Relaxed point defects in CoSSb (Pbca)

Each is one defect in a periodic cell, named by the atoms that it adds and removes. Nearby atoms may have rearranged, and its site needn't be the most stable one. Unless it was free, the lattice is the bulk crystal's, which may come from another functional.

Co in place of one Sb atom (Co33S32Sb31, charge +4, atomic moments summing to 2.1 μB), loosely relaxed in r2SCAN:
96
Lattice="0 -11.8943 0 0 -5.9472 11.6427 -11.6433 -5.9472 0" pbc="T T T"
S -9.515 -16.002 0.675
S -10.868 -13.049 0.751
S -5.05 -13.031 0.774
S -9.513 -10.06 0.777
S -3.688 -10.071 0.769
S -5.048 -7.093 0.769
S -3.687 -4.111 0.763
S -10.848 -7.09 0.93
Co -11.594 -16.873 1.057
Co -8.83 -13.901 1.324
Co -11.569 -10.975 1.342
Co -5.74 -10.924 1.349
Co -5.749 -4.978 1.333
Co -2.986 -13.913 1.374
Co -2.981 -7.979 1.358
Co -8.828 -7.938 1.371
Sb -6.529 -14.585 2.099
Sb -8.028 -11.627 2.088
Sb -2.16 -11.629 2.082
Sb -0.685 -8.73 2.068
Sb -6.52 -8.639 2.116
Sb -8.067 -5.653 2.077
Sb -2.224 -5.696 2.102
Sb -0.738 -2.749 2.171
Co -10.672 -18.112 3.134
Sb -9.435 -14.675 3.713
Sb -10.919 -11.711 3.737
Sb -5.111 -11.632 3.723
Sb -5.133 -5.682 3.727
Sb -3.624 -14.613 3.755
Sb -3.582 -8.679 3.751
Sb -9.431 -8.628 3.788
Co -8.599 -16.913 4.492
Co -5.908 -13.901 4.487
Co -2.759 -10.96 4.475
Co -8.642 -10.949 4.481
Co -5.882 -7.965 4.498
Co -2.82 -5.014 4.505
Co -0.049 -8.117 4.647
Co -0.112 -14.089 4.651
S -0.667 -10.292 4.893
S -6.57 -15.997 5.072
S -2.136 -13.092 5.105
S -7.963 -13.05 5.058
S -6.582 -10.069 5.057
S -7.907 -7.091 5.091
S -2.127 -7.142 5.117
S -0.819 -4.219 5.062
S -9.51 -16.673 6.544
S -10.825 -19.594 6.583
S -3.696 -16.71 6.586
S -10.817 -13.677 6.625
S -5.054 -13.735 6.585
S -3.675 -10.762 6.551
S -9.499 -10.731 6.554
S -5.027 -7.789 6.595
Co -11.582 -15.732 6.96
Co -11.582 -9.822 7.057
Co -8.803 -18.793 7.159
Co -5.735 -15.835 7.169
Co -8.827 -12.857 7.153
Co -3.007 -12.846 7.164
Co -5.724 -9.888 7.15
Co -2.988 -6.9 7.194
Sb -6.501 -18.114 7.929
Sb -8.038 -15.141 7.91
Sb -2.246 -15.12 7.912
Sb -6.512 -12.162 7.916
Sb -0.72 -12.104 7.889
Sb -8.011 -9.177 7.893
Sb -2.217 -9.194 7.895
Sb -0.709 -6.154 7.948
Sb -10.93 -21.015 9.471
Sb -9.419 -18.078 9.545
Sb -5.119 -9.182 9.544
Sb -3.624 -18.107 9.578
Sb -10.959 -15.063 9.585
Sb -5.144 -15.132 9.561
Sb -9.421 -12.132 9.562
Sb -3.618 -12.146 9.56
Co -5.909 -18.799 10.318
Co -8.675 -15.799 10.305
Co -2.843 -15.809 10.305
Co -5.915 -12.841 10.316
Co -0.073 -12.804 10.302
Co -2.824 -9.868 10.31
Co -8.646 -9.849 10.256
Co -0.092 -6.772 10.418
S -0.836 -16.601 10.785
S -7.96 -19.659 10.88
S -6.608 -16.689 10.898
S -7.971 -13.709 10.912
S -2.14 -13.698 10.891
S -6.596 -10.731 10.876
S -0.783 -10.713 10.892
S -2.142 -7.746 10.926

Co in place of one Sb atom (Co33S32Sb31, charge -2, atomic moments summing to 4.1 μB), loosely relaxed in r2SCAN:
96
Lattice="0 -11.8943 0 0 -5.9472 11.6427 -11.6433 -5.9472 0" pbc="T T T"
S -9.492 -15.981 0.735
S -10.872 -13.018 0.761
S -5.045 -13.027 0.763
S -3.657 -10.069 0.774
S -9.496 -10.048 0.753
S -10.848 -7.067 0.755
S -5.052 -7.078 0.759
S -3.676 -4.101 0.764
Co -11.524 -16.842 1.311
Co -8.808 -13.895 1.343
Co -8.797 -7.944 1.325
Co -2.97 -13.893 1.354
Co -11.563 -10.903 1.351
Co -5.741 -10.919 1.353
Co -2.984 -7.949 1.351
Co -5.762 -4.971 1.356
Sb -6.522 -14.585 2.106
Sb -8.044 -11.609 2.105
Sb -2.133 -11.621 2.143
Sb -6.517 -8.633 2.098
Sb -0.69 -8.645 2.107
Sb -8.107 -5.673 2.121
Sb -2.21 -5.664 2.099
Sb -0.666 -2.651 2.118
Sb -9.47 -14.652 3.714
Sb -3.592 -14.576 3.734
Sb -10.952 -11.596 3.73
Sb -5.124 -11.615 3.72
Sb -3.598 -8.645 3.728
Sb -9.453 -8.549 3.706
Sb -5.141 -5.665 3.722
Co -10.987 -17.286 3.751
Co -8.643 -16.898 4.482
Co -5.894 -13.887 4.478
Co -0.074 -13.861 4.502
Co -8.665 -10.897 4.469
Co -2.842 -10.924 4.476
Co -5.896 -7.947 4.478
Co -0.086 -7.935 4.478
Co -2.847 -4.983 4.473
S -7.972 -13.034 5.046
S -0.736 -10.115 5.017
S -6.583 -15.986 5.07
S -2.118 -13.011 5.061
S -6.604 -10.048 5.051
S -7.942 -7.079 5.066
S -2.14 -7.087 5.065
S -0.793 -4.121 5.067
S -9.516 -16.745 6.549
S -10.864 -19.689 6.567
S -3.681 -16.732 6.576
S -10.873 -13.763 6.568
S -5.039 -13.752 6.576
S -9.507 -10.779 6.568
S -3.681 -10.778 6.574
S -5.044 -7.81 6.579
Co -8.806 -18.836 7.171
Co -11.553 -15.854 7.169
Co -5.729 -15.853 7.165
Co -8.813 -12.892 7.158
Co -2.982 -12.883 7.163
Co -11.561 -9.906 7.159
Co -5.74 -9.911 7.161
Co -2.988 -6.943 7.167
Sb -6.511 -18.132 7.914
Sb -8.043 -15.184 7.892
Sb -2.213 -15.167 7.908
Sb -6.518 -12.195 7.906
Sb -0.686 -12.186 7.91
Sb -8.035 -9.224 7.906
Sb -2.204 -9.224 7.903
Sb -0.691 -6.244 7.904
Sb -10.946 -21.11 9.532
Sb -9.429 -18.131 9.54
Sb -3.601 -18.136 9.546
Sb -10.943 -15.163 9.544
Sb -5.129 -15.166 9.544
Sb -9.427 -12.184 9.538
Sb -3.601 -12.19 9.542
Sb -5.124 -9.222 9.544
Co -5.893 -18.831 10.29
Co -8.651 -15.853 10.282
Co -2.841 -15.851 10.28
Co -5.895 -12.881 10.286
Co -0.074 -12.881 10.29
Co -8.647 -9.903 10.279
Co -2.829 -9.907 10.29
Co -0.074 -6.933 10.279
S -0.783 -16.718 10.838
S -7.961 -19.693 10.877
S -6.587 -16.722 10.886
S -2.142 -13.753 10.883
S -7.958 -13.75 10.863
S -6.593 -10.773 10.888
S -0.767 -10.769 10.887
S -2.137 -7.802 10.887

Co in place of one Sb atom (Co33S32Sb31, charge +1, atomic moments summing to 2.9 μB), loosely relaxed in r2SCAN:
96
Lattice="0 -11.8943 0 0 -5.9472 11.6427 -11.6433 -5.9472 0" pbc="T T T"
S -9.485 -15.98 0.713
S -10.857 -13.02 0.746
S -5.047 -7.084 0.75
S -5.031 -13.033 0.762
S -9.497 -10.054 0.751
S -3.664 -10.072 0.772
S -10.836 -7.072 0.774
S -3.686 -4.103 0.762
Co -11.516 -16.83 1.267
Co -8.803 -13.899 1.325
Co -11.558 -10.917 1.337
Co -5.73 -10.927 1.336
Co -8.799 -7.955 1.327
Co -2.984 -7.957 1.341
Co -5.759 -4.978 1.345
Co -2.973 -13.9 1.352
Sb -6.518 -14.594 2.093
Sb -8.028 -11.617 2.085
Sb -2.136 -11.627 2.125
Sb -6.507 -8.645 2.091
Sb -0.69 -8.641 2.072
Sb -8.091 -5.689 2.09
Sb -2.208 -5.663 2.088
Sb -0.674 -2.667 2.109
Sb -9.453 -14.646 3.691
Sb -3.605 -14.598 3.731
Sb -10.939 -11.619 3.717
Sb -5.117 -11.628 3.72
Sb -3.596 -8.662 3.731
Sb -9.445 -8.583 3.715
Sb -5.133 -5.674 3.718
Co -11.032 -17.308 3.83
Co -8.658 -16.949 4.485
Co -5.9 -13.898 4.476
Co -0.085 -13.903 4.537
Co -8.652 -10.922 4.47
Co -2.821 -10.943 4.481
Co -5.888 -7.964 4.479
Co -0.074 -7.978 4.48
Co -2.83 -4.989 4.475
S -7.967 -13.047 5.047
S -6.583 -15.99 5.068
S -2.139 -13.045 5.081
S -6.593 -10.064 5.052
S -0.768 -10.131 5.052
S -7.917 -7.107 5.081
S -2.128 -7.1 5.069
S -0.781 -4.124 5.054
S -10.851 -19.663 6.582
S -9.519 -16.727 6.58
S -3.681 -16.724 6.573
S -10.863 -13.755 6.566
S -5.044 -13.75 6.577
S -9.507 -10.766 6.56
S -3.682 -10.775 6.574
S -5.031 -7.808 6.581
Co -8.818 -12.88 7.141
Co -11.568 -9.89 7.131
Co -8.8 -18.83 7.165
Co -11.562 -15.843 7.163
Co -5.729 -15.848 7.163
Co -2.997 -12.878 7.165
Co -5.731 -9.905 7.157
Co -2.982 -6.93 7.163
Sb -6.504 -18.13 7.915
Sb -8.033 -15.161 7.9
Sb -2.218 -15.158 7.911
Sb -6.52 -12.184 7.904
Sb -0.703 -12.175 7.919
Sb -8.023 -9.213 7.901
Sb -2.213 -9.21 7.912
Sb -0.687 -6.23 7.906
Sb -10.945 -21.096 9.523
Sb -9.425 -18.126 9.544
Sb -5.116 -15.154 9.55
Sb -10.944 -15.145 9.547
Sb -9.425 -12.179 9.535
Sb -3.606 -12.177 9.549
Sb -5.122 -9.21 9.547
Sb -3.601 -18.13 9.552
Co -5.89 -18.818 10.302
Co -8.652 -15.848 10.286
Co -2.826 -15.847 10.302
Co -5.9 -12.877 10.287
Co -0.078 -12.87 10.294
Co -8.646 -9.892 10.272
Co -2.832 -9.897 10.3
Co -0.074 -6.914 10.307
S -0.789 -16.713 10.844
S -7.947 -19.689 10.87
S -6.591 -16.714 10.881
S -7.956 -13.747 10.868
S -2.135 -13.741 10.883
S -6.595 -10.768 10.877
S -0.774 -10.76 10.882
S -2.131 -7.796 10.891

Co in place of one Sb atom (Co33S32Sb31, charge +3, atomic moments summing to 3 μB), loosely relaxed in r2SCAN:
96
Lattice="0 -11.8943 0 0 -5.9472 11.6427 -11.6433 -5.9472 0" pbc="T T T"
S -9.514 -15.987 0.689
S -10.868 -13.024 0.737
S -5.046 -13.028 0.77
S -9.5 -10.047 0.771
S -3.688 -10.05 0.762
S -5.05 -7.081 0.767
S -3.68 -4.103 0.761
S -10.831 -7.051 1.039
Co -11.596 -16.814 1.122
Co -8.819 -13.89 1.322
Co -5.737 -10.917 1.347
Co -5.751 -4.973 1.342
Co -2.982 -13.91 1.378
Co -11.563 -10.95 1.357
Co -2.981 -7.966 1.364
Co -8.801 -7.948 1.38
Sb -6.525 -14.59 2.097
Sb -8.028 -11.617 2.087
Sb -2.179 -11.626 2.067
Sb -0.688 -8.681 2.053
Sb -6.51 -8.64 2.111
Sb -8.072 -5.656 2.096
Sb -2.222 -5.689 2.096
Sb -0.717 -2.746 2.185
Co -11.007 -17.792 3.358
Sb -9.424 -14.667 3.699
Sb -3.629 -14.626 3.749
Sb -10.909 -11.696 3.726
Sb -5.113 -11.635 3.721
Sb -3.589 -8.686 3.746
Sb -5.14 -5.682 3.725
Sb -9.429 -8.616 3.771
Co -8.614 -16.916 4.468
Co -5.901 -13.905 4.489
Co -2.756 -10.98 4.46
Co -8.643 -10.947 4.485
Co -5.885 -7.966 4.492
Co -2.824 -5.025 4.495
Co -0.042 -8.118 4.623
Co -0.109 -14.094 4.655
S -0.648 -10.323 4.855
S -6.569 -15.99 5.075
S -2.131 -13.115 5.1
S -7.958 -13.048 5.063
S -6.582 -10.064 5.054
S -2.125 -7.158 5.106
S -7.912 -7.087 5.081
S -0.82 -4.228 5.054
S -9.505 -16.68 6.532
S -3.671 -10.773 6.543
S -10.821 -19.588 6.577
S -3.69 -16.725 6.578
S -10.815 -13.687 6.617
S -5.046 -13.74 6.588
S -9.497 -10.738 6.558
S -5.028 -7.798 6.591
Co -11.569 -15.762 6.944
Co -11.585 -9.834 7.047
Co -5.722 -9.899 7.147
Co -8.791 -18.792 7.155
Co -5.727 -15.842 7.162
Co -8.823 -12.856 7.159
Co -2.997 -12.856 7.153
Co -2.982 -6.917 7.187
Sb -6.495 -18.116 7.926
Sb -8.031 -15.146 7.902
Sb -2.24 -15.136 7.911
Sb -6.512 -12.169 7.92
Sb -0.716 -12.119 7.893
Sb -8.008 -9.181 7.893
Sb -2.207 -9.21 7.891
Sb -0.706 -6.175 7.943
Sb -10.93 -21.027 9.484
Sb -9.416 -18.086 9.54
Sb -5.12 -9.193 9.542
Sb -3.611 -18.116 9.573
Sb -10.958 -15.076 9.589
Sb -5.141 -15.138 9.554
Sb -3.616 -12.155 9.554
Sb -9.423 -12.142 9.574
Co -5.899 -18.809 10.308
Co -8.669 -15.808 10.288
Co -2.836 -15.821 10.299
Co -5.91 -12.858 10.304
Co -0.077 -12.819 10.273
Co -8.643 -9.856 10.258
Co -2.82 -9.879 10.301
Co -0.098 -6.799 10.392
S -0.812 -16.625 10.803
S -7.957 -19.667 10.873
S -6.601 -16.698 10.891
S -7.973 -13.726 10.91
S -2.148 -13.715 10.883
S -6.592 -10.744 10.879
S -0.774 -10.733 10.892
S -2.136 -7.767 10.923

Co in place of one Sb atom (Co33S32Sb31, charge -1, atomic moments summing to 5 μB), loosely relaxed in r2SCAN:
96
Lattice="0 -11.8943 0 0 -5.9472 11.6427 -11.6433 -5.9472 0" pbc="T T T"
S -9.482 -15.975 0.732
S -10.868 -13.018 0.757
S -5.041 -13.026 0.759
S -9.495 -10.051 0.753
S -3.649 -10.066 0.769
S -10.843 -7.066 0.756
S -5.048 -7.077 0.759
S -3.677 -4.098 0.762
Co -8.806 -13.892 1.339
Co -2.968 -13.892 1.349
Co -5.73 -10.917 1.349
Co -8.801 -7.947 1.325
Co -2.98 -7.948 1.346
Co -11.504 -16.842 1.361
Co -11.564 -10.906 1.351
Co -5.756 -4.969 1.357
Sb -6.516 -14.58 2.1
Sb -8.035 -11.61 2.094
Sb -2.148 -11.621 2.142
Sb -6.515 -8.635 2.09
Sb -0.69 -8.627 2.11
Sb -8.094 -5.674 2.096
Sb -2.216 -5.661 2.099
Sb -0.667 -2.655 2.105
Sb -9.465 -14.621 3.705
Sb -3.594 -14.581 3.726
Sb -10.952 -11.598 3.73
Sb -5.123 -11.611 3.717
Sb -9.442 -8.567 3.704
Sb -3.601 -8.642 3.723
Sb -5.142 -5.663 3.724
Co -11.021 -17.404 3.817
Co -8.698 -16.898 4.46
Co -5.891 -13.884 4.477
Co -0.078 -13.85 4.492
Co -8.661 -10.903 4.464
Co -2.834 -10.925 4.477
Co -5.901 -7.947 4.472
Co -0.084 -7.937 4.48
Co -2.845 -4.981 4.477
S -7.968 -13.031 5.045
S -0.735 -10.1 5.028
S -6.583 -15.981 5.067
S -2.137 -13.015 5.066
S -6.601 -10.048 5.05
S -7.948 -7.077 5.063
S -2.141 -7.086 5.066
S -0.79 -4.125 5.067
S -10.865 -19.686 6.57
S -9.519 -16.738 6.569
S -3.684 -16.731 6.578
S -10.87 -13.757 6.571
S -5.041 -13.751 6.578
S -9.505 -10.777 6.566
S -3.682 -10.776 6.578
S -5.046 -7.808 6.576
Co -8.808 -18.835 7.168
Co -11.557 -15.854 7.163
Co -5.732 -15.852 7.165
Co -8.812 -12.89 7.152
Co -2.986 -12.881 7.168
Co -11.561 -9.905 7.158
Co -5.741 -9.908 7.158
Co -2.989 -6.942 7.167
Sb -6.511 -18.134 7.914
Sb -8.039 -15.175 7.898
Sb -2.214 -15.165 7.907
Sb -6.516 -12.192 7.909
Sb -0.692 -12.184 7.916
Sb -8.035 -9.222 7.904
Sb -2.207 -9.221 7.908
Sb -0.691 -6.242 7.906
Sb -10.946 -21.112 9.537
Sb -9.425 -18.133 9.541
Sb -3.603 -18.136 9.547
Sb -10.944 -15.163 9.543
Sb -5.127 -15.164 9.545
Sb -9.422 -12.186 9.534
Sb -3.604 -12.187 9.547
Sb -5.124 -9.221 9.543
Co -5.895 -18.832 10.289
Co -8.652 -15.856 10.284
Co -2.836 -15.852 10.278
Co -5.898 -12.883 10.288
Co -0.071 -12.881 10.291
Co -8.646 -9.904 10.278
Co -2.829 -9.905 10.291
Co -0.069 -6.932 10.282
S -0.782 -16.723 10.842
S -7.957 -19.695 10.874
S -6.585 -16.722 10.883
S -7.959 -13.751 10.866
S -2.139 -13.752 10.877
S -6.59 -10.774 10.887
S -0.767 -10.77 10.886
S -2.135 -7.801 10.882

Co in place of one S atom (Co33S31Sb32, charge +1, atomic moments summing to 2.1 μB), loosely relaxed in r2SCAN:
96
Lattice="0 -11.8943 0 0 -5.9472 11.6427 -11.6433 -5.9472 0" pbc="T T T"
S -10.882 -13.026 0.744
S -9.511 -10.036 0.75
S -9.508 -15.982 0.775
S -5.06 -13.019 0.763
S -3.686 -10.045 0.755
S -10.87 -7.068 0.752
S -5.054 -7.069 0.765
S -3.688 -4.085 0.751
Co -11.568 -16.862 1.339
Co -2.995 -13.881 1.342
Co -11.584 -10.906 1.307
Co -2.999 -7.941 1.338
Co -8.826 -13.881 1.371
Co -5.753 -10.91 1.353
Co -8.815 -7.939 1.354
Co -5.749 -4.958 1.352
Sb -6.527 -14.572 2.111
Sb -8.052 -11.603 2.095
Sb -2.221 -11.603 2.092
Sb -6.523 -8.627 2.099
Sb -0.711 -8.647 2.077
Sb -8.043 -5.652 2.101
Sb -2.245 -5.655 2.076
Sb -0.702 -2.673 2.077
Sb -11.002 -11.584 3.629
Sb -10.95 -17.544 3.716
Sb -3.609 -14.573 3.721
Sb -5.14 -11.605 3.727
Sb -9.437 -8.624 3.726
Sb -3.623 -8.629 3.717
Sb -5.139 -5.65 3.727
Sb -9.464 -14.571 3.781
Co -8.661 -16.854 4.489
Co -5.898 -13.888 4.489
Co -0.09 -13.879 4.468
Co -8.668 -10.92 4.494
Co -2.843 -10.908 4.476
Co -0.157 -7.963 4.49
Co -5.916 -7.933 4.479
Co -2.841 -4.96 4.473
S -0.793 -4.074 5.035
S -6.6 -15.985 5.069
S -7.944 -13.018 5.101
S -2.143 -13.011 5.056
S -6.608 -10.033 5.063
S -0.791 -10.035 5.068
S -7.968 -7.062 5.066
S -2.175 -7.077 5.066
Co -10.662 -12.449 6.013
S -10.862 -19.695 6.561
S -9.52 -16.668 6.569
S -3.694 -16.734 6.581
S -5.028 -13.765 6.584
S -3.696 -10.785 6.57
S -9.433 -10.712 6.597
S -5.061 -7.798 6.582
Co -11.622 -15.896 7.103
Co -11.534 -9.929 7.122
Co -8.815 -18.808 7.164
Co -5.736 -15.852 7.167
Co -2.988 -12.894 7.159
Co -5.73 -9.89 7.168
Co -3.027 -6.949 7.168
Co -8.663 -12.813 7.25
Sb -6.518 -18.119 7.923
Sb -2.199 -15.206 7.912
Sb -8.03 -15.136 7.929
Sb -0.699 -12.213 7.9
Sb -2.237 -9.23 7.905
Sb -0.673 -6.354 7.887
Sb -6.425 -12.167 7.956
Sb -7.98 -9.15 7.984
Sb -10.951 -21.118 9.531
Sb -9.432 -18.118 9.545
Sb -3.61 -18.138 9.547
Sb -10.937 -15.137 9.475
Sb -5.123 -15.165 9.554
Sb -9.403 -12.178 9.571
Sb -3.588 -12.194 9.556
Sb -5.118 -9.209 9.563
Co -5.908 -18.823 10.304
Co -2.832 -15.86 10.29
Co -8.657 -15.845 10.291
Co -5.887 -12.883 10.313
Co -0.077 -12.875 10.28
Co -8.656 -9.885 10.316
Co -2.827 -9.908 10.288
Co -0.065 -6.94 10.299
S -7.977 -19.678 10.904
S -6.599 -16.714 10.889
S -0.773 -16.721 10.877
S -2.138 -13.758 10.876
S -7.956 -13.749 10.899
S -6.597 -10.763 10.893
S -0.766 -10.76 10.851
S -2.133 -7.803 10.877

Co in place of one S atom (Co33S31Sb32, charge -1, atomic moments summing to 2.1 μB), loosely relaxed in r2SCAN:
96
Lattice="0 -11.8943 0 0 -5.9472 11.6427 -11.6433 -5.9472 0" pbc="T T T"
S -3.685 -10.05 0.75
S -9.509 -15.983 0.764
S -10.881 -13.021 0.755
S -5.056 -13.018 0.757
S -9.507 -10.042 0.754
S -10.875 -7.083 0.766
S -5.056 -7.067 0.768
S -3.679 -4.099 0.761
Co -11.573 -16.873 1.331
Co -2.995 -13.888 1.35
Co -5.752 -10.908 1.349
Co -3.001 -7.949 1.335
Co -8.825 -13.878 1.36
Co -11.569 -10.919 1.356
Co -8.813 -7.941 1.35
Co -5.75 -4.955 1.357
Sb -6.53 -14.565 2.108
Sb -8.049 -11.597 2.104
Sb -2.218 -11.608 2.091
Sb -0.713 -8.651 2.065
Sb -6.52 -8.623 2.101
Sb -8.047 -5.652 2.097
Sb -2.216 -5.67 2.093
Sb -0.7 -2.687 2.101
Sb -10.96 -17.545 3.717
Sb -3.615 -14.572 3.73
Sb -5.142 -11.602 3.73
Sb -9.437 -8.621 3.727
Sb -3.619 -8.622 3.718
Sb -5.135 -5.651 3.731
Sb -9.471 -14.562 3.758
Sb -10.962 -11.634 3.762
Co -0.158 -7.977 4.437
Co -8.665 -16.851 4.476
Co -5.916 -13.879 4.495
Co -0.087 -13.879 4.481
Co -8.66 -10.895 4.485
Co -2.846 -10.908 4.472
Co -5.913 -7.931 4.485
Co -2.837 -4.963 4.477
S -6.609 -15.981 5.069
S -7.984 -12.992 5.113
S -2.142 -13.012 5.064
S -6.601 -10.029 5.07
S -0.789 -10.021 5.072
S -7.969 -7.057 5.067
S -2.148 -7.07 5.054
S -0.776 -4.086 5.065
Co -10.665 -13.881 6.465
S -10.867 -19.689 6.579
S -9.535 -16.692 6.567
S -3.686 -16.733 6.586
S -5.039 -13.751 6.586
S -3.691 -10.785 6.578
S -9.495 -10.744 6.585
S -5.047 -7.784 6.588
Co -11.622 -15.939 7.122
Co -11.547 -9.897 7.146
Co -8.81 -18.818 7.167
Co -5.751 -15.838 7.167
Co -2.992 -12.907 7.166
Co -8.763 -12.761 7.241
Co -5.722 -9.887 7.17
Co -2.982 -6.949 7.153
Sb -0.532 -6.33 7.817
Sb -6.522 -18.114 7.923
Sb -2.199 -15.19 7.913
Sb -8.071 -15.111 7.916
Sb -6.46 -12.157 7.941
Sb -0.711 -12.219 7.921
Sb -8.026 -9.194 7.924
Sb -2.215 -9.225 7.911
Sb -10.955 -21.124 9.538
Sb -9.44 -18.123 9.545
Sb -3.581 -18.141 9.522
Sb -5.124 -15.16 9.546
Sb -10.956 -15.148 9.472
Sb -3.601 -12.19 9.548
Sb -9.428 -12.161 9.579
Sb -5.118 -9.205 9.55
Co -5.892 -18.818 10.292
Co -2.829 -15.863 10.286
Co -8.663 -15.842 10.284
Co -5.882 -12.878 10.313
Co -0.082 -12.893 10.292
Co -8.654 -9.885 10.306
Co -2.83 -9.907 10.295
Co -0.065 -6.949 10.31
S -7.968 -19.676 10.89
S -6.598 -16.71 10.879
S -0.775 -16.74 10.87
S -2.142 -13.759 10.881
S -7.958 -13.742 10.886
S -6.593 -10.76 10.891
S -0.765 -10.774 10.875
S -2.13 -7.803 10.88

Co in place of one S atom (Co33S31Sb32, charge +2, atomic moments summing to 3 μB), loosely relaxed in r2SCAN:
96
Lattice="0 -11.8943 0 0 -5.9472 11.6427 -11.6433 -5.9472 0" pbc="T T T"
S -3.689 -10.051 0.749
S -9.513 -15.991 0.757
S -10.875 -13.018 0.751
S -5.049 -13.02 0.76
S -9.511 -10.042 0.764
S -10.855 -7.094 0.777
S -5.05 -7.069 0.761
S -3.691 -4.097 0.767
Co -11.569 -16.888 1.299
Co -8.823 -13.877 1.346
Co -2.996 -13.893 1.346
Co -5.747 -10.91 1.344
Co -2.996 -7.951 1.334
Co -8.82 -7.937 1.349
Co -5.747 -4.963 1.347
Co -11.57 -10.921 1.351
Sb -0.711 -8.658 2.047
Sb -6.524 -14.572 2.097
Sb -8.039 -11.596 2.095
Sb -2.224 -11.611 2.09
Sb -6.521 -8.628 2.098
Sb -8.041 -5.655 2.094
Sb -2.226 -5.665 2.096
Sb -0.709 -2.697 2.111
Sb -10.966 -17.547 3.73
Sb -9.451 -14.566 3.738
Sb -3.62 -14.576 3.732
Sb -10.958 -11.599 3.739
Sb -5.143 -11.605 3.73
Sb -9.436 -8.618 3.729
Sb -3.626 -8.637 3.714
Sb -5.141 -5.652 3.729
Co -8.67 -16.856 4.478
Co -5.918 -13.886 4.49
Co -0.094 -13.886 4.494
Co -8.651 -10.894 4.478
Co -2.844 -10.912 4.482
Co -5.913 -7.932 4.481
Co -0.165 -7.936 4.453
Co -2.847 -4.96 4.48
S -2.177 -7.061 5.041
S -6.613 -15.982 5.065
S -7.982 -12.99 5.094
S -2.149 -13.017 5.069
S -6.603 -10.027 5.063
S -0.805 -10.02 5.095
S -7.967 -7.059 5.07
S -0.786 -4.094 5.064
Co -10.547 -14.064 6.358
S -10.868 -19.688 6.578
S -9.524 -16.657 6.574
S -3.693 -16.729 6.585
S -5.049 -13.754 6.584
S -3.7 -10.785 6.576
S -9.478 -10.732 6.567
S -5.048 -7.79 6.586
Co -11.535 -9.913 7.13
Co -8.821 -18.804 7.165
Co -11.634 -15.909 7.171
Co -5.752 -15.838 7.168
Co -3.009 -12.895 7.165
Co -8.756 -12.753 7.234
Co -5.733 -9.882 7.163
Co -2.99 -6.944 7.157
Sb -0.518 -6.408 7.761
Sb -6.52 -18.117 7.925
Sb -2.201 -15.197 7.909
Sb -8.045 -15.104 7.944
Sb -6.458 -12.154 7.941
Sb -0.721 -12.222 7.921
Sb -8.026 -9.18 7.924
Sb -2.25 -9.224 7.924
Sb -10.944 -21.103 9.529
Sb -3.582 -18.143 9.533
Sb -10.948 -15.148 9.533
Sb -9.437 -18.113 9.552
Sb -5.123 -15.162 9.55
Sb -9.414 -12.151 9.591
Sb -3.604 -12.182 9.561
Sb -5.124 -9.199 9.562
Co -5.897 -18.81 10.302
Co -2.828 -15.862 10.289
Co -8.66 -15.835 10.304
Co -5.897 -12.877 10.313
Co -0.089 -12.879 10.298
Co -8.651 -9.87 10.311
Co -2.836 -9.9 10.315
Co -0.058 -6.919 10.344
S -0.794 -16.71 10.847
S -7.961 -19.67 10.891
S -6.599 -16.707 10.889
S -2.145 -13.754 10.876
S -7.951 -13.741 10.9
S -6.602 -10.755 10.889
S -0.78 -10.769 10.889
S -2.117 -7.793 10.891
